Relaxed structures from a DFT study of the reaction Si-O + HF → Si-F + H-O of one molecule with one Si-O bond in organosilicate glass (SiCOH) with one methyl group to each Si (modelled as Si22C22O33H66)

They can include metastable forms, forms that only their symmetry keeps from distorting, and reference structures, such as a clean host or a free molecule. Many lattices were held, and may come from another functional. Learned potentials proposed many of the starting structures, and made any amorphous part.

A cell of the film with the gas or its products, at a minimum along the reaction's path (22 C, 1 F, 67 H, 33 O and 22 Si atoms), relaxed in r2SCAN+rVV10:
145
Lattice="11.7805 -0.0868 0.4694 -0.0951 12.0112 -0.5051 0.4679 -0.5009 11.1745" pbc="T T T"
Si 9.372 7.863 0.14
O 0.865 10.687 0.09
O 1.07 5.652 0.151
O 10.834 7.181 0.154
C 10.499 0.21 0.425
H 10.882 1.232 0.491
Si 2.42 10.81 0.567
F 9.477 9.372 0.669
H 2.724 1.226 0.775
H 9.447 4.806 0.818
Si 2.589 5.738 0.75
H 7.676 6.239 0.948
H 10.207 3.225 0.98
O 2.894 7.279 1.137
O 7.044 2.887 1.164
H 7.384 11.345 1.203
H 10.184 -0.106 1.424
C 8.24 7.079 1.358
C 3.044 0.502 1.53
H 4.139 0.522 1.542
C 9.665 4.005 1.526
H 5.543 8.854 1.524
H 7.524 7.827 1.705
O 2.621 9.808 1.831
H 2.667 3.564 1.92
H 0.689 1.444 2.028
C 6.806 11.757 2.039
H 6.197 0.473 2.131
C 2.8 4.614 2.199
H 8.801 6.721 2.227
Si 8.137 3.312 2.31
H 10.354 4.412 2.274
Si 3.248 8.374 2.296
C 5.087 8.478 2.446
H 2.69 0.829 2.51
H 6.238 10.945 2.497
H 3.824 4.715 2.581
H 5.491 7.479 2.644
H 0.458 3.08 2.668
C 0.131 2.04 2.751
H 10.855 1.91 2.949
H 2.108 4.837 3.017
H 6.875 5.329 3.025
H 11.264 9.196 2.964
O 8.576 1.961 3.123
H 5.389 9.127 3.275
C 7.276 4.433 3.507
O 9.222 11.613 3.507
H 9.702 8.655 3.59
Si 8.039 0.559 3.733
H 1.435 7.819 3.908
C 2.528 7.846 3.915
C 10.633 9.165 3.859
H 6.443 3.889 3.964
H 3.481 11.319 3.996
H 4.68 0.653 4.196
H 2.89 6.844 4.167
H 7.939 4.745 4.322
Si 0.297 1.419 4.465
Si 10.288 10.863 4.472
H 11.14 8.573 4.629
H 2.847 8.513 4.723
H 4.275 5.036 4.945
O 11.747 -0.267 5.027
C 4.164 0.099 4.984
H 7.597 8.78 5.03
O 1.789 1.644 5.053
H 4.825 11.643 5.116
O 7.295 0.849 5.159
H 0.706 5.144 5.282
H 1.4 9.996 5.411
H 6.761 10.292 5.398
C 7.236 9.413 5.849
O 11.01 2.142 5.851
H 5.621 5.73 5.864
Si 3.042 1.172 5.971
C 4.664 5.206 5.954
O 9.672 10.826 5.994
C 1.105 5.121 6.303
O 6.328 2.983 6.388
H 1.708 4.212 6.401
H 1.759 5.99 6.423
H 7.835 6.676 6.387
H 6.469 8.855 6.392
C 1.062 9.922 6.449
O 3.73 2.545 6.494
H 3.964 5.86 6.481
Si 7.224 1.652 6.553
H 1.056 8.87 6.744
Si 4.895 3.612 6.846
Si 8.63 9.988 6.916
H 11.81 10.195 6.934
O 8.684 2.073 7.062
O 2.52 0.365 7.277
Si 10.26 2.381 7.264
H 8.284 5.252 7.325
C 7.997 6.304 7.404
Si 2.109 10.977 7.533
O 10.382 3.965 7.62
O 9.452 8.779 7.641
O 6.512 0.702 7.668
H 5.225 7.854 7.812
H 7.049 6.357 7.944
O 10.786 6.558 7.867
O 3.503 10.203 7.887
Si 11.494 5.091 7.97
O 8.118 10.945 8.127
Si 9.357 7.249 8.213
H 10.828 0.3 8.414
O 4.907 3.875 8.448
H 1.488 7.661 8.5
C 10.945 1.367 8.626
H 12.008 1.565 8.795
H 7.663 3.732 8.808
C 5.4 8.257 8.814
H 2.805 6.532 8.923
O 1.384 11.401 8.929
Si 6.988 -0.076 9.018
H 6.481 8.347 8.969
H 10.914 9.38 9.048
H 2.057 3.065 9.149
Si 4.569 9.884 9.075
O 5.653 11.101 9.1
C 1.97 7.124 9.319
H 2.901 1.526 9.355
O 11.965 4.864 9.519
H 5.026 7.521 9.534
H 10.409 1.584 9.555
O 11.579 9.246 9.741
C 2.76 2.517 9.787
O 9.175 7.344 9.831
Si 4.342 3.439 9.912
C 7.906 3.789 9.871
H 8.996 3.775 9.961
H 2.381 7.864 10.008
Si 0.398 10.666 10.014
O 7.521 0.965 10.128
H 7.541 4.758 10.231
Si 0.776 6.004 10.16
O 3.841 9.824 10.516
O 5.476 2.544 10.666
H 2.273 2.402 10.762
Si 7.096 2.406 10.775
O 4.122 4.82 10.759
H 10.086 -0.288 10.95

A cell of the film after the reaction (22 C, 1 F, 67 H, 33 O and 22 Si atoms), relaxed in r2SCAN+rVV10:
145
Lattice="11.7805 -0.0868 0.4694 -0.0951 12.0112 -0.5051 0.4679 -0.5009 11.1745" pbc="T T T"
Si 9.358 7.872 0.13
O 0.868 10.703 0.09
O 1.131 5.744 0.187
O 10.825 7.196 0.198
C 10.505 0.234 0.443
H 10.88 1.259 0.506
Si 2.421 10.805 0.579
Si 2.683 5.755 0.71
F 9.447 9.378 0.669
H 2.762 1.217 0.838
H 9.456 4.838 0.846
H 7.717 6.173 0.881
H 10.217 3.257 0.997
O 7.048 2.894 1.145
O 3.121 7.27 1.084
H 7.41 11.309 1.202
C 8.155 7.089 1.278
H 10.202 -0.086 1.444
C 9.664 4.027 1.545
H 7.339 7.794 1.463
C 3.044 0.48 1.597
H 4.138 0.489 1.651
H 2.738 3.556 1.829
O 2.599 9.759 1.809
H 0.681 1.482 2.012
H 5.546 8.912 2.019
C 6.827 11.732 2.028
H 6.212 0.434 2.106
C 2.89 4.597 2.133
H 8.622 6.855 2.24
Si 8.126 3.323 2.302
H 10.338 4.426 2.311
Si 3.182 8.326 2.331
H 3.918 4.671 2.51
H 6.267 10.924 2.505
H 2.658 0.8 2.566
H 0.478 3.113 2.676
C 0.14 2.075 2.751
C 4.948 8.524 2.849
H 11.273 9.225 2.926
H 10.859 1.959 2.965
H 2.206 4.806 2.96
H 6.847 5.335 2.984
O 8.562 1.973 3.117
H 5.372 7.559 3.154
H 1.17 7.342 3.386
C 7.242 4.444 3.48
O 9.253 11.631 3.475
H 9.736 8.658 3.592
Si 8.052 0.555 3.715
C 2.163 7.657 3.722
H 5.047 9.214 3.693
C 10.665 9.185 3.836
H 6.402 3.899 3.922
H 3.487 11.262 4.035
H 4.717 0.564 4.214
H 2.668 6.785 4.152
H 7.887 4.763 4.307
Si 0.329 1.436 4.456
H 2.033 8.382 4.528
Si 10.308 10.879 4.45
H 11.203 8.607 4.593
H 4.293 5.052 4.916
O 11.763 -0.246 5.016
C 4.182 0.04 5.01
O 1.839 1.63 5.006
H 7.607 8.779 5.021
O 7.317 0.82 5.149
H 4.825 11.586 5.163
H 0.793 5.093 5.34
H 1.422 10.06 5.42
H 6.762 10.276 5.422
H 5.659 5.726 5.818
O 11.081 2.173 5.873
C 4.701 5.207 5.919
C 7.257 9.398 5.855
Si 3.07 1.161 5.953
O 9.682 10.839 5.968
O 6.372 2.98 6.344
H 7.958 6.639 6.32
O 3.775 2.537 6.436
C 1.166 5.078 6.371
H 6.51 8.825 6.409
Si 7.262 1.648 6.531
H 1.756 4.165 6.495
H 1.826 5.941 6.497
H 4.016 5.859 6.467
C 1.079 9.96 6.454
H 1.08 8.904 6.734
Si 4.936 3.603 6.797
Si 8.66 9.987 6.9
H 11.823 10.223 6.937
O 8.726 2.081 7.02
O 2.519 0.402 7.278
Si 10.296 2.382 7.272
H 8.296 5.254 7.357
C 8.052 6.319 7.364
Si 2.12 11.014 7.542
O 9.508 8.788 7.614
O 6.555 0.714 7.661
O 10.419 3.957 7.67
H 7.082 6.444 7.85
H 5.201 7.868 7.819
O 10.837 6.553 7.86
O 3.518 10.248 7.892
Si 11.535 5.085 8.01
O 8.149 10.939 8.117
Si 9.408 7.256 8.186
H 10.835 0.277 8.392
O 4.942 3.844 8.399
H 1.462 7.713 8.515
C 10.94 1.339 8.631
H 11.995 1.539 8.843
H 7.709 3.705 8.78
C 5.39 8.272 8.818
H 2.793 6.6 8.941
O 1.391 11.431 8.938
Si 7.024 -0.074 9.008
H 6.473 8.352 8.962
H 2.071 3.053 9.122
H 10.897 9.416 9.062
Si 4.582 9.911 9.078
O 5.685 11.111 9.093
C 1.954 7.188 9.335
H 2.898 1.509 9.351
H 10.368 1.533 9.544
H 5.016 7.545 9.546
O 11.989 4.892 9.57
O 11.573 9.281 9.744
C 2.776 2.51 9.761
C 7.915 3.792 9.85
O 9.213 7.356 9.8
Si 4.367 3.418 9.86
H 9.002 3.811 9.975
H 2.364 7.937 10.016
Si 0.402 10.695 10.02
O 7.563 0.965 10.117
H 7.51 4.758 10.174
Si 0.789 6.053 10.197
O 3.852 9.869 10.518
O 5.492 2.522 10.627
H 2.301 2.421 10.746
O 4.151 4.813 10.675
Si 7.113 2.404 10.753
H 10.085 -0.27 10.977

A cell of the film after the gas was taken out (22 C, 66 H, 33 O and 22 Si atoms), relaxed in r2SCAN+rVV10:
143
Lattice="11.7805 -0.0868 0.4694 -0.0951 12.0112 -0.5051 0.4679 -0.5009 11.1745" pbc="T T T"
O 1.082 5.541 0.016
O 0.862 10.741 0.27
C 10.469 0.197 0.528
H 10.911 1.198 0.536
Si 2.447 10.795 0.648
Si 2.554 5.651 0.716
H 7.934 9.345 0.707
H 2.823 1.216 0.945
H 5.491 8.927 0.885
H 10.233 3.57 1.121
O 2.806 7.207 1.086
C 8.805 8.795 1.077
H 7.257 11.692 1.076
O 7.214 2.703 1.202
H 9.316 5.077 1.219
H 10.117 -0.022 1.542
H 8.435 7.913 1.611
H 4.218 0.437 1.668
C 3.124 0.451 1.665
H 5.664 7.352 1.665
C 9.613 4.186 1.783
C 5.27 8.367 1.8
H 9.322 9.439 1.791
O 2.721 9.731 1.845
H 2.554 3.534 2.005
H 0.785 1.506 2.083
Si 3.446 8.293 2.128
C 6.788 11.849 2.053
C 2.708 4.595 2.219
H 6.077 0.562 2.414
Si 8.135 3.278 2.424
H 6.351 10.906 2.392
H 10.253 4.523 2.606
H 3.731 4.697 2.605
H 5.823 8.829 2.624
H 2.785 0.746 2.66
C 0.155 2.036 2.799
H 0.426 3.095 2.785
H 10.898 1.869 2.939
H 6.768 5.262 2.948
H 2.018 4.888 3.017
H 11.284 9.042 3.085
O 8.627 1.97 3.284
O 9.25 11.514 3.434
C 7.074 4.36 3.491
Si 8.083 0.517 3.768
H 6.17 3.827 3.803
C 3.083 7.812 3.877
H 9.801 8.454 3.86
H 2.007 7.693 4.042
C 10.691 9.072 4.006
H 3.573 6.869 4.139
H 3.423 11.193 4.153
H 7.598 4.67 4.402
H 4.674 0.511 4.495
Si 0.272 1.354 4.494
Si 10.29 10.807 4.477
O 11.666 11.669 4.494
H 3.447 8.575 4.576
H 11.284 8.616 4.806
H 7.504 8.868 4.881
O 1.745 1.593 5.129
H 4.082 4.861 5.095
H 0.548 4.968 5.054
C 4.07 -0.051 5.215
O 7.349 0.696 5.213
H 1.38 9.858 5.36
H 6.631 10.332 5.354
H 4.657 11.462 5.406
C 7.147 9.448 5.741
O 10.922 1.997 5.868
C 1.039 4.992 6.034
H 5.455 5.566 5.968
O 9.607 10.873 5.965
Si 2.9 1.037 6.129
H 1.653 4.091 6.122
C 4.512 5.023 6.088
H 1.696 5.867 6.052
O 6.189 2.796 6.32
H 6.419 8.832 6.277
H 7.697 6.545 6.361
C 1.132 9.61 6.397
Si 7.185 1.55 6.568
H 1.402 8.564 6.569
O 3.61 2.364 6.736
H 3.824 5.655 6.655
Si 8.571 9.945 6.814
Si 4.819 3.424 6.941
H 11.827 9.607 6.982
O 8.598 2.092 7.093
Si 10.193 2.31 7.279
H 8.262 5.132 7.262
O 9.404 8.654 7.317
O 2.215 0.222 7.36
C 7.977 6.183 7.357
O 10.379 3.896 7.578
Si 1.979 10.767 7.55
O 6.507 0.6 7.699
O 10.818 6.486 7.657
Si 11.521 5.022 7.798
H 5.161 7.844 7.822
O 3.474 10.22 7.919
H 7.095 6.24 7.999
Si 9.387 7.184 8.007
O 8.076 10.786 8.123
H 10.722 0.236 8.476
O 5.003 3.673 8.535
H 1.478 7.704 8.494
C 10.849 1.306 8.664
H 11.915 1.494 8.827
H 2.84 6.611 8.822
C 5.364 8.244 8.819
H 7.75 3.771 8.946
H 6.45 8.34 8.937
O 1.138 10.977 8.921
Si 7.002 -0.175 9.041
Si 4.535 9.872 9.101
H 2.175 2.764 9.22
O 5.643 11.066 9.165
O 12.099 4.829 9.314
C 1.991 7.135 9.275
H 3.081 1.281 9.542
H 5.019 7.502 9.547
H 10.316 1.551 9.587
O 9.311 7.382 9.62
C 2.884 2.292 9.909
Si 4.431 3.286 10.011
C 8.027 3.722 10.001
Si 0.824 5.925 10.029
H 2.383 7.841 10.01
O 7.593 0.87 10.119
H 9.12 3.679 10.059
O 11.265 9.057 10.319
H 7.706 4.662 10.469
O 3.777 9.827 10.527
Si 12.06 10.429 10.689
Si 7.215 2.296 10.833
O 5.593 2.462 10.799
O 4.15 4.69 10.799
Si 10.325 7.825 10.822
H 2.381 2.218 10.879
H 10.073 -0.294 11.031
O 11.31 6.571 11.166
